Relaxed crystal structures

AuMo6S8 (R-3), relaxed in r2SCAN:
{"group": "R-3", "cell": {"a": 9.479, "c": 10.611}, "sites": [["Au", "3a", 0, 0, 0], ["Mo", "18f", 0.0129, 0.1716, 0.3914], ["S", "6c", 0, 0, 0.2174], ["S", "18f", 0.0233, 0.3854, 0.2534]]}

ScMo6S8 (P-1), relaxed in r2SCAN:
{"group": "P-1", "cell": {"a": 6.6, "b": 6.552, "c": 6.767, "alpha": 97.59, "beta": 90.9, "gamma": 94.78}, "sites": [["Sc", "1d", 0.5, 0, 0], ["Mo", "2i", 0.4156, 0.538, 0.2323], ["Mo", "2i", 0.2319, 0.4128, 0.5479], ["Mo", "2i", 0.5541, 0.2327, 0.4111], ["S", "2i", 0.2303, 0.1975, 0.2136], ["S", "2i", 0.2778, 0.6351, 0.8836], ["S", "2i", 0.8656, 0.2924, 0.6175], ["S", "2i", 0.6383, 0.8647, 0.2971]]}

MgMo6S8 (P-1), relaxed in r2SCAN:
{"group": "P-1", "cell": {"a": 6.569, "b": 6.681, "c": 6.724, "alpha": 96.2, "beta": 90.34, "gamma": 95.89}, "sites": [["Mg", "1a", 0, 0, 0], ["Mo", "2i", 0.0539, 0.2325, 0.4081], ["Mo", "2i", 0.0862, 0.4603, 0.7654], ["Mo", "2i", 0.2623, 0.5909, 0.4492], ["S", "2i", 0.1326, 0.8689, 0.2939], ["S", "2i", 0.2195, 0.375, 0.1172], ["S", "2i", 0.2667, 0.7955, 0.7853], ["S", "2i", 0.3618, 0.2915, 0.6105]]}

LiMo6S8 (P1), relaxed in r2SCAN:
{"group": "P1", "cell": {"a": 6.508, "b": 6.503, "c": 6.494, "alpha": 92.39, "beta": 87.37, "gamma": 87.48}, "sites": [["Li", "1a", 0.457, 0.984, 0.007], ["Mo", "1a", -0.0476, 0.4931, 0.1713], ["Mo", "1a", 0.7646, 0.3971, 0.7253], ["Mo", "1a", 0.1392, 0.3489, 0.4983], ["Mo", "1a", 0.9076, 0.7239, 0.5438], ["Mo", "1a", 0.809, 0.1661, 0.3546], ["Mo", "1a", 0.5773, 0.5403, 0.3985], ["S", "1a", 0.1402, 0.1606, 0.1665], ["S", "1a", 0.5744, 0.7286, 0.7292], ["S", "1a", 0.0872, 0.5568, 0.8173], ["S", "1a", 0.6266, 0.3335, 0.0784], ["S", "1a", 0.97, 0.0765, 0.6776], ["S", "1a", 0.2257, 0.6728, 0.3375], ["S", "1a", 0.7463, 0.8131, 0.218], ["S", "1a", 0.4897, 0.2161, 0.5593]]}

CuMo6S8 (P1), relaxed in r2SCAN:
{"group": "P1", "cell": {"a": 6.44, "b": 6.486, "c": 6.496, "alpha": 95.68, "beta": 92.62, "gamma": 95.17}, "sites": [["Cu", "1a", 0.14, 0.948, 0.912], ["Mo", "1a", 0.403, 0.5419, 0.2155], ["Mo", "1a", 0.2165, 0.4066, 0.5403], ["Mo", "1a", 0.5434, 0.219, 0.3947], ["Mo", "1a", 0.5936, 0.462, 0.7803], ["Mo", "1a", 0.7768, 0.5978, 0.4526], ["Mo", "1a", 0.4536, 0.787, 0.5961], ["S", "1a", 0.2091, 0.1965, 0.1959], ["S", "1a", 0.7968, 0.803, 0.7924], ["S", "1a", 0.2656, 0.6182, 0.8702], ["S", "1a", 0.8599, 0.2799, 0.6108], ["S", "1a", 0.6187, 0.8653, 0.2765], ["S", "1a", 0.7235, 0.383, 0.1254], ["S", "1a", 0.1343, 0.7234, 0.3839], ["S", "1a", 0.3731, 0.141, 0.7202]]}
